Relaxed surfaces of Ni3Zn22 (C2/m)

Miller indices refer to the conventional cell with roughly a = 13.2 Å, b = 7.3 Å, c = 7.6 Å, beta = 111.3°. A slab's termination, or an adsorbate's site, needn't be the most stable one. Unless it was free, the lattice is the bulk crystal's, which may come from another functional.

A (110) slab (6 Ni and 44 Zn atoms), relaxed in RPBE:
50
Lattice="7.7223 0 0 2.3865 7.3756 0 0 0 25.4637" pbc="T T F"
Zn 4.021 1.308 7.098
Zn 2.486 3.434 7.125
Zn 7.607 3.924 7.128
Zn 6.078 6.052 7.082
Zn 1.199 1.098 7.177
Zn 8.685 6.562 7.177
Ni 5.018 3.723 7.4
Zn 3.553 5.752 7.644
Zn 6.434 1.763 7.983
Zn 2.598 0.208 9.329
Zn 9.085 4.946 9.331
Ni 10.093 7.374 9.41
Zn 3.945 2.853 9.471
Zn 6.129 4.567 9.48
Zn 1.042 2.393 9.6
Zn 7.481 7.104 9.59
Zn 3.762 5.513 10.488
Zn 6.427 1.718 10.874
Zn 7.65 3.956 11.544
Zn 3.882 1.256 11.59
Zn 1.241 0.721 11.714
Ni 5.027 3.661 11.698
Zn 9.054 6.442 11.669
Zn 2.453 3.545 11.764
Zn 6.089 6.03 11.991
Zn 4.02 5.245 13.472
Zn 5.269 0.355 13.7
Zn 6.481 3.179 13.75
Ni 2.695 0.239 13.765
Zn 8.777 4.833 13.795
Zn 3.84 2.644 13.873
Zn 2.459 7.319 13.92
Zn 1.295 2.182 14.59
Zn 6.347 5.762 14.976
Zn 6.68 1.506 15.863
Zn 2.628 4.171 15.873
Zn 3.778 1.047 15.993
Zn 3.979 6.708 15.984
Zn 5.124 3.691 16.134
Ni 7.738 3.901 16.054
Zn 8.746 6.329 16.132
Zn 1.288 2.137 17.481
Zn 6.556 5.523 17.819
Ni 2.704 0.176 18.063
Zn 5.236 0.465 18.338
Zn 6.524 2.802 18.286
Zn 9.146 4.713 18.286
Zn 2.502 7.351 18.336
Zn 3.702 2.592 18.366
Zn 4.031 5.223 18.382

A (110) slab with CO added as an adsorbate (1 C, 6 Ni, 1 O and 44 Zn atoms), relaxed in RPBE with the first 34 atoms held:
52
Lattice="7.7223 0 0 2.3865 7.3756 0 0 0 25.4637" pbc="T T F"
Zn 4.021 1.308 5.848
Zn 6.078 6.052 5.832
Zn 1.199 1.098 5.927
Zn 2.486 3.434 5.875
Zn 7.607 3.924 5.878
Zn 8.685 6.562 5.927
Ni 5.018 3.723 6.15
Zn 3.553 5.752 6.394
Zn 6.434 1.763 6.733
Zn 2.598 0.208 8.079
Zn 9.085 4.946 8.081
Zn 3.945 2.853 8.221
Zn 6.129 4.567 8.23
Ni 10.093 7.374 8.16
Zn 7.481 7.104 8.34
Zn 1.042 2.393 8.35
Zn 3.762 5.513 9.238
Zn 6.427 1.718 9.624
Zn 3.882 1.256 10.34
Zn 7.65 3.956 10.294
Ni 5.027 3.661 10.448
Zn 9.054 6.442 10.419
Zn 1.241 0.721 10.464
Zn 2.453 3.545 10.514
Zn 6.089 6.03 10.741
Zn 4.02 5.245 12.222
Zn 5.269 0.355 12.45
Ni 2.695 0.239 12.515
Zn 6.481 3.179 12.5
Zn 8.777 4.833 12.545
Zn 3.84 2.644 12.623
Zn 2.459 7.319 12.67
Zn 1.295 2.182 13.34
Zn 6.347 5.762 13.726
Zn 6.666 1.512 14.569
Zn 2.633 4.202 14.57
Zn 3.736 1.034 14.776
Zn 5.117 3.687 14.816
Ni 7.732 3.911 14.815
Zn 8.757 6.34 14.815
Zn 4.002 6.771 14.771
Zn 1.285 2.15 16.167
Zn 6.536 5.558 16.472
Zn 5.269 0.503 17.007
Zn 3.729 2.654 17.048
Zn 6.506 2.835 16.981
Zn 9.131 4.738 16.971
Zn 3.998 5.21 17.045
Zn 2.444 7.349 17.021
Ni 2.677 0.228 17.052
C 2.62 0.311 18.831
O 2.589 0.354 19.991
